Relaxed structures from a DFT study of the reaction O-Hf(NEtMe)3* + iPrOH → O-Hf(NEtMe)2(OiPr)* + HNEtMe (co-reactant's ligand exchange; following O-H* + Hf(NEtMe)4 → O-Hf(NEtMe)3* + HNEtMe; the grafted Hf is bonded to one O and one OH of the surface) on α-cristobalite SiO2(101) with 4.9 single silanols per nm²

They can include metastable forms and reference structures, such as a clean host or a free molecule. Learned potentials proposed many of the starting structures, and made any amorphous part.

A slab (C12H47HfN3O65Si32), relaxed in r2SCAN+rVV10 with the first 40 atoms held:
160
Lattice="12.8567 0 0 -2.0524 12.6918 0 0 0 27.5" pbc="T T F"
H 7.08 2.814 6
H 3.353 5.987 6
H -0.375 9.16 6
H 8.755 12.333 6
H 1.73 0.184 6.474
H 10.859 3.357 6.474
H 7.132 6.53 6.474
H 3.405 9.703 6.474
O 5.86 1.102 7.332
O 2.133 4.275 7.332
O 11.262 7.448 7.332
O 7.535 10.621 7.332
Si 6.589 2.542 7.355
Si 2.862 5.715 7.355
Si -0.866 8.888 7.355
Si 8.264 12.061 7.355
Si 2.254 0.295 7.843
O 9.267 0.518 7.773
Si 11.383 3.467 7.843
O 5.539 3.691 7.773
Si 7.656 6.64 7.843
O 1.812 6.864 7.773
Si 3.929 9.813 7.843
O 10.941 10.037 7.773
O 0 2.816 7.898
O 9.129 5.989 7.898
O 5.402 9.162 7.898
O 1.675 12.335 7.898
Si 5.232 0.017 8.345
O 2.383 1.84 8.29
Si 1.505 3.19 8.345
O 11.512 5.013 8.29
Si 10.634 6.363 8.345
O 7.785 8.186 8.29
Si 6.907 9.536 8.345
O 4.058 11.358 8.29
O 7.806 2.577 8.414
O 4.078 5.75 8.414
O 0.351 8.923 8.414
O 9.481 12.096 8.414
Si 9.099 1.718 8.844
Si 5.382 4.893 8.849
Si 1.651 8.064 8.85
O 10.408 2.667 8.868
O 6.681 5.853 8.863
O 2.952 9.022 8.862
Si 10.781 11.237 8.856
O -0.777 12.197 8.862
O 5.214 0.698 9.811
O 10.671 7.005 9.822
O 6.939 10.187 9.821
O 1.516 3.771 9.855
O 8.833 1.13 10.323
O 1.483 7.459 10.337
O 5.232 4.318 10.351
O 10.61 10.65 10.35
O 9.326 5.265 11.24
O 5.529 8.472 11.205
O 1.748 11.707 11.206
Si 4.58 0.428 11.269
Si 0.915 3.57 11.341
Si 10.042 6.718 11.274
Si 6.301 9.89 11.265
O 0.136 2.159 11.438
O 8.971 7.875 11.629
O 3.604 1.619 11.743
O -0.083 4.8 11.663
O 5.252 11.053 11.658
Si 9.426 1.273 11.819
O 10.881 0.597 11.872
Si 5.758 4.529 11.868
Si 1.99 7.7 11.857
Si -1.745 10.828 11.884
O 7.226 3.904 12.106
O 3.459 7.069 12.106
O -0.266 10.222 12.102
O 9.58 2.823 12.243
O 2.128 9.271 12.177
O 5.809 0.423 12.328
O 5.87 6.093 12.253
Si 1.28 10.641 12.35
O -1.658 12.381 12.306
Si 12.348 1.029 12.412
O 2.104 3.629 12.441
Si 8.786 4.222 12.364
O 11.204 6.783 12.393
Si 5.003 7.448 12.351
O 7.467 9.908 12.384
Si 8.78 9.033 12.746
Si 5.05 12.248 12.716
O 8.408 0.493 12.817
O 4.725 3.77 12.839
Si -0.32 5.949 12.785
O 0.948 6.954 12.842
O 10.07 9.998 12.812
Si 3.433 2.798 12.85
O 9.02 4.876 13.84
O 5.212 8.148 13.814
O 1.605 11.288 13.772
O 12.177 1.518 13.93
H 6.226 1.832 14.101
H 6.122 8.128 14.144
H 9.937 4.862 14.151
O -0.653 5.299 14.23
O 8.416 8.353 14.185
O 4.654 11.629 14.195
H -0.072 2.126 14.402
O 3.192 2.264 14.357
H 8.825 7.503 14.379
H 4.961 10.74 14.416
H -0.041 4.613 14.576
H 2.516 8.645 14.772
H 3.936 1.829 14.935
H 1.816 0.133 15.034
H -0.986 10.445 14.986
H 1.742 3.021 15.119
C 6.267 1.867 15.187
H 10.518 11.565 15.204
O 0.809 3.271 15.305
H 7.246 1.488 15.508
H 6.213 2.927 15.464
Hf 2.502 11.795 15.46
C -1.435 11.167 15.671
N 5.159 1.115 15.782
C 2.195 8.514 15.808
H 1.251 9.049 15.949
H 2.005 7.451 15.961
C -0.453 12.295 15.966
H 11.572 2.203 16.493
H 11.376 3.964 16.452
H 1.116 0.34 16.631
H 4.19 8.441 16.601
N 3.54 10.431 16.556
H 11.124 10.638 16.579
N 0.802 11.852 16.568
C 0.552 3.314 16.732
C 3.266 9.021 16.757
C 11.917 3.142 16.926
H 4.464 3.493 16.945
H 0.535 5.46 16.875
H 2.14 4.737 17.09
H 5.59 10.336 17.092
H 4.878 11.952 17.14
C 5.074 1.432 17.222
H 3.14 2.356 17.234
H 1.073 2.465 17.187
C 1.077 4.616 17.306
C 4.672 10.894 17.335
C 4.162 2.612 17.516
H 6.086 1.63 17.603
H 4.706 0.564 17.784
H 2.962 8.84 17.802
C 0.647 11.446 17.948
H 11.678 3.147 17.99
H -0.068 10.621 18.069
H 0.944 4.635 18.389
H 4.502 10.785 18.417
H 1.603 11.109 18.354
H 4.172 2.871 18.577
H 0.287 12.279 18.573

A slab (C12H47HfN3O65Si32), relaxed in r2SCAN+rVV10 with the first 40 atoms held:
160
Lattice="12.8567 0 0 -2.0524 12.6918 0 0 0 27.5" pbc="T T F"
H 7.08 2.814 6
H 3.353 5.987 6
H -0.375 9.16 6
H 8.755 12.333 6
H 1.73 0.184 6.474
H 10.859 3.357 6.474
H 7.132 6.53 6.474
H 3.405 9.703 6.474
O 5.86 1.102 7.332
O 2.133 4.275 7.332
O 11.262 7.448 7.332
O 7.535 10.621 7.332
Si 6.589 2.542 7.355
Si 2.862 5.715 7.355
Si -0.866 8.888 7.355
Si 8.264 12.061 7.355
Si 2.254 0.295 7.843
O 9.267 0.518 7.773
Si 11.383 3.467 7.843
O 5.539 3.691 7.773
Si 7.656 6.64 7.843
O 1.812 6.864 7.773
Si 3.929 9.813 7.843
O 10.941 10.037 7.773
O 0 2.816 7.898
O 9.129 5.989 7.898
O 5.402 9.162 7.898
O 1.675 12.335 7.898
Si 5.232 0.017 8.345
O 2.383 1.84 8.29
Si 1.505 3.19 8.345
O 11.512 5.013 8.29
Si 10.634 6.363 8.345
O 7.785 8.186 8.29
Si 6.907 9.536 8.345
O 4.058 11.358 8.29
O 7.806 2.577 8.414
O 4.078 5.75 8.414
O 0.351 8.923 8.414
O 9.481 12.096 8.414
Si 1.648 8.063 8.848
Si 9.107 1.72 8.853
O 10.407 2.677 8.863
Si 5.377 4.892 8.851
O 6.679 5.849 8.864
O 2.953 9.016 8.865
Si 10.785 11.239 8.85
O -0.776 12.2 8.862
O 5.233 0.682 9.812
O 1.531 3.824 9.826
O 10.655 7.001 9.826
O 6.892 10.169 9.835
O 5.19 4.317 10.349
O 1.43 7.451 10.326
O 10.627 10.659 10.348
O 8.938 1.15 10.358
O 0.074 2.156 11.244
O 9.214 5.318 11.233
O 1.768 11.679 11.213
Si 4.564 0.422 11.256
Si 0.867 3.571 11.268
Si 9.996 6.736 11.269
O 5.499 8.509 11.311
Si 6.278 9.929 11.307
O 3.549 1.617 11.631
O -0.156 4.778 11.597
O 8.964 7.927 11.622
O 5.257 11.116 11.703
Si 1.933 7.662 11.848
Si 9.417 1.358 11.892
Si 5.662 4.511 11.884
Si -1.727 10.863 11.876
O 7.137 3.898 12.122
O 3.398 7.007 12.055
O -0.259 10.259 12.136
O 10.882 0.742 12.164
O 2.092 9.223 12.193
O 5.759 0.46 12.349
O 9.524 2.92 12.287
O 5.783 6.073 12.284
O -1.643 12.429 12.265
Si 12.436 1.113 12.387
O 2.011 3.587 12.405
Si 8.677 4.291 12.373
O 11.156 6.756 12.395
Si 4.922 7.435 12.372
O 7.481 9.954 12.386
Si 1.306 10.63 12.376
Si -0.376 5.897 12.748
Si 8.797 9.082 12.744
O 8.358 0.58 12.838
Si 3.337 2.735 12.799
O 4.615 3.735 12.834
O 0.892 6.9 12.831
O 10.064 10.074 12.803
Si 5.008 12.306 12.771
O 8.861 4.997 13.834
O 5.114 8.142 13.828
O 1.679 11.255 13.791
O -0.185 1.787 13.855
H 0.723 1.746 14.191
O 3.018 2.079 14.229
H 9.765 5.01 14.177
O -0.706 5.176 14.171
O 8.569 8.425 14.217
H 6.157 1.822 14.263
H -0.349 4.291 14.306
H 8.498 7.464 14.256
O 4.636 11.744 14.261
H 4.639 7.786 14.582
H 5.362 11.224 14.737
H 2.751 8.894 14.813
H 3.732 1.71 14.861
H -0.639 9.999 14.89
H 8.475 11.118 14.929
H -0.329 12.443 14.93
H 6.809 9.626 14.957
H 10.66 10.786 15.136
H 9.036 0.377 15.225
C 6.03 1.987 15.332
O 6.57 10.457 15.394
H 5.792 3.051 15.456
Hf 2.549 11.791 15.509
C -1.221 10.607 15.586
H 6.994 1.803 15.825
H 2.496 7.479 15.845
C 2.509 8.572 15.832
C 7.788 11.142 15.784
N 4.964 1.144 15.876
C -0.493 11.915 15.874
H 1.495 8.915 16.052
C 7.436 12.581 16.088
H 10.395 0.437 16.35
H -1.378 10.024 16.495
N 0.789 11.709 16.536
H -1.132 12.571 16.491
H 3.747 3.481 16.695
H 4.508 8.708 16.674
H 8.673 9.406 16.712
C 3.501 9.132 16.842
N 3.564 10.574 16.786
H 6.744 12.637 16.931
H 2.585 2.179 16.956
C 8.408 10.431 16.97
C 4.635 1.577 17.25
C 3.52 2.611 17.316
H 9.314 10.947 17.29
H 5.546 1.978 17.717
H 4.461 12.215 17.749
H 7.704 10.419 17.804
H 5.419 10.73 17.782
C 4.396 11.125 17.833
H 4.34 0.715 17.856
H 3.209 8.805 17.854
C 0.623 11.386 17.937
H -0.022 10.51 18.096
H 3.371 2.953 18.343
H 1.587 11.164 18.396
H 0.167 12.223 18.491
H 3.999 10.893 18.835

A slab (C12H47HfN3O65Si32), relaxed in r2SCAN+rVV10 with the first 40 atoms held:
160
Lattice="12.8567 0 0 -2.0524 12.6918 0 0 0 27.5" pbc="T T F"
H 7.08 2.814 6
H 3.353 5.987 6
H -0.375 9.16 6
H 8.755 12.333 6
H 1.73 0.184 6.474
H 10.859 3.357 6.474
H 7.132 6.53 6.474
H 3.405 9.703 6.474
O 5.86 1.102 7.332
O 2.133 4.275 7.332
O 11.262 7.448 7.332
O 7.535 10.621 7.332
Si 6.589 2.542 7.355
Si 2.862 5.715 7.355
Si -0.866 8.888 7.355
Si 8.264 12.061 7.355
Si 2.254 0.295 7.843
O 9.267 0.518 7.773
Si 11.383 3.467 7.843
O 5.539 3.691 7.773
Si 7.656 6.64 7.843
O 1.812 6.864 7.773
Si 3.929 9.813 7.843
O 10.941 10.037 7.773
O 0 2.816 7.898
O 9.129 5.989 7.898
O 5.402 9.162 7.898
O 1.675 12.335 7.898
Si 5.232 0.017 8.345
O 2.383 1.84 8.29
Si 1.505 3.19 8.345
O 11.512 5.013 8.29
Si 10.634 6.363 8.345
O 7.785 8.186 8.29
Si 6.907 9.536 8.345
O 4.058 11.358 8.29
O 7.806 2.577 8.414
O 4.078 5.75 8.414
O 0.351 8.923 8.414
O 9.481 12.096 8.414
Si 9.099 1.719 8.842
Si 1.652 8.064 8.849
O 10.408 2.667 8.868
Si 5.382 4.892 8.852
O 6.68 5.852 8.863
O 2.953 9.022 8.862
Si 10.781 11.237 8.856
O -0.777 12.197 8.863
O 5.208 0.694 9.813
O 1.52 3.786 9.849
O 10.667 7.006 9.822
O 6.944 10.188 9.821
O 8.83 1.132 10.32
O 1.487 7.46 10.337
O 5.232 4.314 10.354
O 10.613 10.647 10.351
O 9.315 5.273 11.248
O 5.538 8.466 11.2
O 1.742 11.713 11.228
Si 4.576 0.434 11.274
Si 0.916 3.579 11.332
Si 10.037 6.723 11.273
Si 6.304 9.887 11.262
O 0.137 2.165 11.401
O 8.973 7.887 11.629
O 5.249 11.05 11.645
O 3.601 1.624 11.747
O -0.089 4.803 11.664
Si 9.427 1.278 11.813
O 10.882 0.602 11.861
Si 5.749 4.519 11.877
Si 1.992 7.704 11.856
Si -1.746 10.833 11.885
O 7.221 3.899 12.118
O 3.462 7.078 12.111
O -0.27 10.226 12.118
O 9.577 2.827 12.241
O 2.126 9.275 12.176
O 5.813 0.425 12.326
O 5.865 6.085 12.257
O -1.658 12.389 12.294
Si 12.354 1.041 12.383
O 2.096 3.633 12.439
Si 8.779 4.225 12.369
O 11.204 6.791 12.387
Si 5.009 7.447 12.35
O 7.465 9.914 12.385
Si 1.277 10.643 12.366
Si 8.781 9.042 12.748
Si 5.054 12.246 12.701
O 8.413 0.489 12.811
Si -0.321 5.957 12.782
O 0.95 6.957 12.839
O 10.066 10.013 12.82
Si 3.416 2.792 12.869
O 4.716 3.762 12.851
O 9.019 4.874 13.847
O 5.232 8.154 13.807
O 1.604 11.273 13.798
O 12.205 1.554 13.897
H 9.94 4.888 14.147
H 6.144 8.133 14.13
H 6.365 1.541 14.237
O -0.668 5.326 14.23
O 8.416 8.359 14.186
O 4.668 11.623 14.183
H -0.069 2.239 14.288
O 3.163 2.248 14.365
H 8.827 7.51 14.38
H 4.977 10.733 14.402
H -0.052 4.677 14.627
H 2.644 8.559 14.719
H 3.927 1.777 14.95
H -0.932 10.504 14.993
H 1.671 2.938 15.181
H 1.967 0.146 15.34
C 6.236 1.763 15.291
O 0.765 3.29 15.338
H 6.166 2.852 15.354
H 10.634 11.659 15.35
Hf 2.559 11.712 15.475
N 5.023 1.118 15.813
H 7.143 1.452 15.829
C 2.381 8.379 15.763
C -1.345 11.158 15.764
H 11.067 3.232 15.911
H 2.256 7.303 15.888
H 1.419 8.859 15.965
C -0.301 12.183 16.193
H 0.069 1.725 16.488
H 4.41 8.384 16.47
N 3.661 10.341 16.489
C 0.211 2.806 16.589
H -1.672 10.536 16.599
H 4.107 3.561 16.654
C 3.468 8.917 16.675
N 0.946 11.603 16.682
C 11.714 3.46 16.76
H 11.813 4.544 16.849
H 1.333 0.138 16.981
H 5.722 10.411 17.002
H 4.872 11.955 17.099
C 4.778 1.565 17.203
H 5.737 3.529 17.335
C 4.76 10.875 17.268
C 4.746 3.08 17.398
H 3.827 1.132 17.519
H 2.115 2.592 17.575
C 1.16 3.095 17.73
H 11.235 3.08 17.663
H 3.217 8.705 17.729
H 1.341 4.169 17.814
H 5.545 1.149 17.877
H 0.106 10.157 17.994
C 0.809 11.001 17.989
H 1.774 10.632 18.336
H 4.611 10.728 18.348
H 4.346 3.309 18.388
H 0.739 2.737 18.671
H 0.439 11.732 18.726

A slab (C12H47HfN3O65Si32), relaxed in r2SCAN+rVV10 with the first 40 atoms held:
160
Lattice="12.8567 0 0 -2.0524 12.6918 0 0 0 27.5" pbc="T T F"
H 7.08 2.814 6
H 3.353 5.987 6
H -0.375 9.16 6
H 8.755 12.333 6
H 1.73 0.184 6.474
H 10.859 3.357 6.474
H 7.132 6.53 6.474
H 3.405 9.703 6.474
O 5.86 1.102 7.332
O 2.133 4.275 7.332
O 11.262 7.448 7.332
O 7.535 10.621 7.332
Si 6.589 2.542 7.355
Si 2.862 5.715 7.355
Si -0.866 8.888 7.355
Si 8.264 12.061 7.355
Si 2.254 0.294 7.843
O 9.266 0.518 7.774
Si 11.383 3.467 7.843
O 5.539 3.691 7.774
Si 7.656 6.64 7.843
O 1.812 6.864 7.774
Si 3.929 9.813 7.843
O 10.942 10.037 7.774
O 0 2.816 7.898
O 9.129 5.989 7.898
O 5.402 9.162 7.898
O 1.675 12.335 7.898
Si 5.232 0.017 8.345
O 2.383 1.84 8.29
Si 1.505 3.19 8.345
O 11.512 5.013 8.29
Si 10.634 6.363 8.345
O 7.785 8.186 8.29
Si 6.907 9.536 8.345
O 4.058 11.358 8.29
O 7.806 2.577 8.414
O 4.078 5.75 8.414
O 0.351 8.923 8.414
O 9.48 12.096 8.414
Si 9.1 1.718 8.845
Si 5.382 4.893 8.849
O 10.409 2.667 8.868
O 6.681 5.852 8.863
Si 1.651 8.064 8.85
O 2.952 9.022 8.862
Si 10.781 11.237 8.856
O -0.777 12.197 8.863
O 5.215 0.699 9.811
O 10.671 7.005 9.823
O 6.94 10.187 9.821
O 1.515 3.771 9.855
O 8.835 1.131 10.324
O 1.484 7.457 10.337
O 5.231 4.319 10.352
O 10.608 10.653 10.351
O 9.318 5.271 11.241
O 5.522 8.479 11.207
O 1.739 11.714 11.204
Si 4.576 0.432 11.267
Si 0.912 3.574 11.341
Si 10.038 6.722 11.273
Si 6.299 9.894 11.264
O 0.129 2.166 11.44
O 8.971 7.884 11.623
O 3.603 1.627 11.739
O -0.083 4.808 11.66
O 5.252 11.062 11.65
Si 9.423 1.279 11.821
O 10.877 0.602 11.882
Si 5.755 4.535 11.869
Si 1.987 7.705 11.857
Si -1.749 10.832 11.885
O 7.222 3.908 12.111
O 3.455 7.074 12.114
O -0.271 10.225 12.104
O 9.576 2.829 12.242
O 2.125 9.277 12.168
O 5.802 0.425 12.329
O 5.867 6.099 12.251
Si 1.276 10.646 12.347
O -1.661 12.386 12.305
Si 12.346 1.034 12.417
O 2.099 3.632 12.444
Si 8.781 4.228 12.365
O 11.198 6.785 12.395
Si 4.999 7.454 12.354
O 7.462 9.91 12.386
Si 8.777 9.037 12.745
Si 5.046 12.252 12.713
O 8.401 0.501 12.819
O 4.72 3.777 12.841
Si -0.323 5.954 12.784
O 0.942 6.963 12.842
O 10.064 10.005 12.814
Si 3.43 2.802 12.85
O 9.018 4.88 13.842
O 5.212 8.153 13.817
O 1.604 11.29 13.77
O 12.182 1.521 13.936
H 6.216 1.836 14.099
H 6.123 8.134 14.144
H 9.934 4.861 14.154
O -0.651 5.301 14.228
O 8.415 8.35 14.182
O 4.652 11.626 14.19
H -0.068 2.132 14.405
O 3.191 2.265 14.356
H 8.823 7.499 14.371
H 4.957 10.735 14.406
H -0.037 4.617 14.573
H 2.506 8.656 14.761
H 3.931 1.826 14.931
H 1.816 0.131 15.04
H -0.986 10.443 14.988
H 1.746 3.028 15.123
C 6.261 1.865 15.185
H 10.52 11.564 15.205
O 0.814 3.28 15.308
H 7.243 1.486 15.499
H 6.206 2.923 15.469
Hf 2.502 11.788 15.46
C -1.435 11.164 15.673
N 5.159 1.106 15.782
C 2.19 8.515 15.797
H 2.003 7.45 15.94
H 1.246 9.047 15.948
C -0.452 12.291 15.972
H 11.564 2.25 16.489
H 11.393 4.014 16.46
H 1.119 0.334 16.639
H 4.187 8.431 16.582
N 3.543 10.423 16.553
H 11.122 10.633 16.579
N 0.803 11.844 16.57
C 0.559 3.33 16.735
C 3.266 9.013 16.745
C 11.922 3.182 16.928
H 0.584 5.477 16.864
H 4.439 3.47 16.954
H 2.172 4.723 17.098
H 5.598 10.315 17.07
H 4.893 11.934 17.14
C 5.077 1.417 17.224
H 3.132 2.314 17.244
H 1.066 2.474 17.191
C 1.105 4.624 17.304
C 4.684 10.874 17.326
C 4.151 2.584 17.524
H 6.088 1.628 17.599
H 4.724 0.543 17.786
H 2.965 8.825 17.79
H 11.683 3.182 17.991
C 0.651 11.439 17.95
H -0.068 10.618 18.074
H 0.963 4.654 18.387
H 4.524 10.754 18.408
H 1.606 11.097 18.353
H 4.16 2.84 18.586
H 0.297 12.274 18.578

A slab (C9H38HfN2O65Si32), relaxed in r2SCAN+rVV10 with the first 40 atoms held:
147
Lattice="12.8567 0 0 -2.0524 12.6918 0 0 0 27.5" pbc="T T F"
H 7.08 2.814 6
H 3.353 5.987 6
H -0.375 9.16 6
H 8.755 12.333 6
H 1.73 0.184 6.474
H 10.859 3.357 6.474
H 7.132 6.53 6.474
H 3.405 9.703 6.474
O 5.86 1.102 7.332
O 2.133 4.275 7.332
O 11.262 7.448 7.332
O 7.535 10.621 7.332
Si 6.589 2.542 7.355
Si 2.862 5.715 7.355
Si -0.866 8.888 7.355
Si 8.264 12.061 7.355
Si 2.254 0.295 7.843
O 9.267 0.518 7.773
Si 11.383 3.467 7.843
O 5.539 3.691 7.773
Si 7.656 6.64 7.843
O 1.812 6.864 7.773
Si 3.929 9.813 7.843
O 10.941 10.037 7.773
O 0 2.816 7.898
O 9.129 5.989 7.898
O 5.402 9.162 7.898
O 1.675 12.335 7.898
Si 5.232 0.017 8.345
O 2.383 1.84 8.29
Si 1.505 3.19 8.345
O 11.512 5.013 8.29
Si 10.634 6.363 8.345
O 7.785 8.186 8.29
Si 6.907 9.536 8.345
O 4.058 11.358 8.29
O 7.806 2.577 8.414
O 4.078 5.75 8.414
O 0.351 8.923 8.414
O 9.481 12.096 8.414
Si 1.651 8.063 8.85
Si 9.106 1.719 8.853
O 10.407 2.677 8.864
Si 5.379 4.894 8.851
O 6.681 5.85 8.862
O 2.952 9.021 8.863
Si 10.781 11.238 8.855
O -0.776 12.195 8.862
O 5.224 0.664 9.822
O 1.516 3.832 9.823
O 10.647 7.003 9.825
O 6.925 10.189 9.82
O 1.466 7.452 10.332
O 8.927 1.145 10.356
O 5.206 4.331 10.355
O 10.595 10.663 10.353
O 5.438 8.552 11.227
Si 4.544 0.465 11.272
O 0.046 2.192 11.255
Si 0.836 3.608 11.263
O 9.175 5.369 11.262
Si 9.969 6.781 11.267
Si 6.242 9.956 11.255
O 1.689 11.756 11.285
O 3.571 1.707 11.606
O -0.181 4.824 11.58
O 8.957 7.997 11.591
O 5.228 11.169 11.59
Si 9.394 1.371 11.892
Si 5.661 4.573 11.891
Si 1.926 7.712 11.863
Si 11.072 10.878 11.89
O 10.859 0.765 12.173
O 7.121 3.949 12.182
O 5.793 6.145 12.242
O 3.396 7.105 12.152
O 2.048 9.285 12.163
O -0.325 10.258 12.153
O -1.674 12.449 12.249
O 9.496 2.939 12.255
O 5.742 0.491 12.367
Si 12.414 1.136 12.392
O 1.982 3.64 12.4
Si 8.673 4.319 12.397
O 11.125 6.802 12.4
Si 4.938 7.507 12.369
O 7.396 9.974 12.39
Si 1.227 10.661 12.406
Si -0.401 5.943 12.734
Si 8.725 9.118 12.739
Si 4.995 12.31 12.708
O 8.329 0.591 12.837
Si 3.326 2.815 12.772
O 4.587 3.831 12.839
O 0.866 6.944 12.819
O 9.994 10.113 12.831
O 5.172 8.204 13.828
O -0.198 1.8 13.86
O 8.92 4.975 13.87
O 1.555 11.231 13.855
O 4.649 11.585 14.147
H 0.709 1.76 14.195
O 3.011 2.141 14.201
H 9.838 4.958 14.177
O -0.74 5.218 14.155
H 6.082 8.173 14.156
O 8.365 8.398 14.157
H -0.316 4.373 14.335
H 8.782 7.552 14.347
H 4.928 10.667 14.28
H 6.213 2.242 14.44
H 3.739 1.697 14.712
H 2.373 8.572 14.71
H -1.034 10.686 15.097
H 2.041 0.253 15.393
H 10.613 11.934 15.442
O 5.039 0.942 15.5
C 6.014 1.988 15.491
Hf 2.53 11.696 15.521
H 7.736 0.673 15.643
H 4.526 3.551 15.732
C 2.114 8.429 15.761
H 1.88 7.373 15.903
C -1.396 11.382 15.857
H 1.209 9.006 15.973
C 7.313 1.545 16.14
H 8.046 2.352 16.084
H 6.174 4.031 16.15
C 5.452 3.213 16.195
C -0.279 12.338 16.266
H 4.147 8.232 16.409
N 3.613 10.255 16.472
C 3.27 8.853 16.646
H 11.095 10.801 16.705
H 5.698 10.015 16.797
N 0.924 11.673 16.752
H 1.404 0.354 17.026
H 5.081 11.651 17.057
H 7.146 1.313 17.196
H 5.253 2.98 17.244
C 4.837 10.592 17.172
H 3.028 8.655 17.703
H 0.024 10.211 18.011
C 0.746 11.039 18.039
H 4.758 10.389 18.25
H 1.695 10.635 18.391
H 0.385 11.759 18.789

A slab (C9H38HfN2O65Si32), relaxed in r2SCAN+rVV10 with the first 40 atoms held:
147
Lattice="12.8567 0 0 -2.0524 12.6918 0 0 0 27.5" pbc="T T F"
H 7.08 2.814 6
H 3.353 5.987 6
H -0.375 9.16 6
H 8.755 12.333 6
H 1.73 0.184 6.474
H 10.859 3.357 6.474
H 7.132 6.53 6.474
H 3.405 9.703 6.474
O 5.86 1.102 7.332
O 2.133 4.275 7.332
O 11.262 7.448 7.332
O 7.535 10.621 7.332
Si 6.589 2.542 7.355
Si 2.862 5.715 7.355
Si -0.866 8.888 7.355
Si 8.264 12.061 7.355
Si 2.254 0.295 7.843
O 9.267 0.518 7.773
Si 11.383 3.467 7.843
O 5.539 3.691 7.773
Si 7.656 6.64 7.843
O 1.812 6.864 7.773
Si 3.929 9.813 7.843
O 10.941 10.037 7.773
O 0 2.816 7.898
O 9.129 5.989 7.898
O 5.402 9.162 7.898
O 1.675 12.335 7.898
Si 5.232 0.017 8.345
O 2.383 1.84 8.29
Si 1.505 3.19 8.345
O 11.512 5.013 8.29
Si 10.634 6.363 8.345
O 7.785 8.186 8.29
Si 6.907 9.536 8.345
O 4.058 11.358 8.29
O 7.806 2.577 8.414
O 4.078 5.75 8.414
O 0.351 8.923 8.414
O 9.481 12.096 8.414
Si 9.106 1.719 8.853
O 10.406 2.676 8.864
Si 5.379 4.894 8.852
O 6.681 5.85 8.862
Si 1.65 8.063 8.851
O 2.952 9.02 8.863
Si 10.78 11.237 8.854
O -0.776 12.195 8.863
O 5.223 0.678 9.817
O 1.521 3.825 9.827
O 10.648 6.999 9.827
O 6.929 10.185 9.821
O 1.461 7.457 10.335
O 8.924 1.142 10.354
O 5.206 4.334 10.357
O 10.59 10.659 10.35
O 5.466 8.525 11.23
O 1.715 11.725 11.238
Si 4.547 0.449 11.264
O 0.049 2.179 11.253
Si 0.844 3.591 11.268
O 9.194 5.35 11.267
Si 9.982 6.767 11.273
Si 6.257 9.936 11.259
O 3.558 1.667 11.635
O -0.17 4.809 11.588
O 8.967 7.979 11.604
O 5.229 11.138 11.595
Si 9.397 1.353 11.89
Si 5.667 4.56 11.894
Si 1.933 7.7 11.865
Si 11.079 10.868 11.883
O 3.405 7.089 12.129
O -0.313 10.25 12.126
O 10.863 0.746 12.159
O 7.13 3.937 12.17
O 2.059 9.27 12.184
O 9.499 2.918 12.267
O 5.796 6.126 12.27
O -1.666 12.437 12.251
O 5.748 0.473 12.356
Si 12.416 1.122 12.389
O 1.99 3.615 12.406
Si 8.681 4.303 12.399
O 11.141 6.79 12.401
Si 4.943 7.492 12.373
O 7.414 9.965 12.389
Si 1.239 10.653 12.374
Si -0.387 5.928 12.741
Si 8.74 9.107 12.747
Si 4.997 12.287 12.703
O 8.334 0.562 12.831
Si 3.331 2.793 12.789
O 4.6 3.8 12.835
O 0.882 6.927 12.825
O 10.014 10.097 12.834
O 5.148 8.205 13.829
O 1.561 11.268 13.807
O -0.202 1.788 13.857
O 8.919 4.959 13.873
O 4.625 11.572 14.14
H 0.688 1.693 14.224
O 3.024 2.15 14.236
H 9.835 4.943 14.186
O -0.731 5.205 14.161
H 6.047 8.17 14.183
O 8.38 8.397 14.169
H 6.379 2.233 14.343
H -0.305 4.36 14.343
H 4.85 10.638 14.261
H 8.793 7.549 14.364
H 3.761 1.78 14.776
H 1.732 8.744 15.067
H -0.67 11.429 15.129
C 6.212 2.049 15.414
Hf 2.492 11.87 15.442
O 5.212 1.038 15.526
H 7.896 0.69 15.577
H 4.767 3.655 15.618
H 8.273 2.377 15.931
H 6.442 4.13 15.914
C 7.516 1.597 16.046
H 0.827 0.114 16.086
C 5.711 3.332 16.057
C -0.613 11.893 16.115
C 1.613 8.727 16.153
H 1.279 7.727 16.433
H 0.828 9.436 16.424
N 3.431 10.379 16.487
N 0.764 12.155 16.459
H 3.674 8.307 16.573
H 5.485 9.86 16.647
C 2.922 9.065 16.844
H -1.09 11.213 16.838
H 5.131 11.587 16.814
C 4.755 10.587 17.042
H 7.372 1.414 17.114
H 5.564 3.18 17.129
H 2.996 2.102 17.235
C 2.995 0.014 17.795
H 1.421 1.516 17.786
H 2.795 8.993 17.937
C 2.498 1.448 17.953
H 2.014 12.677 18.045
H 4.758 10.478 18.136
H 0.449 12.055 18.536
H 2.701 1.819 18.96
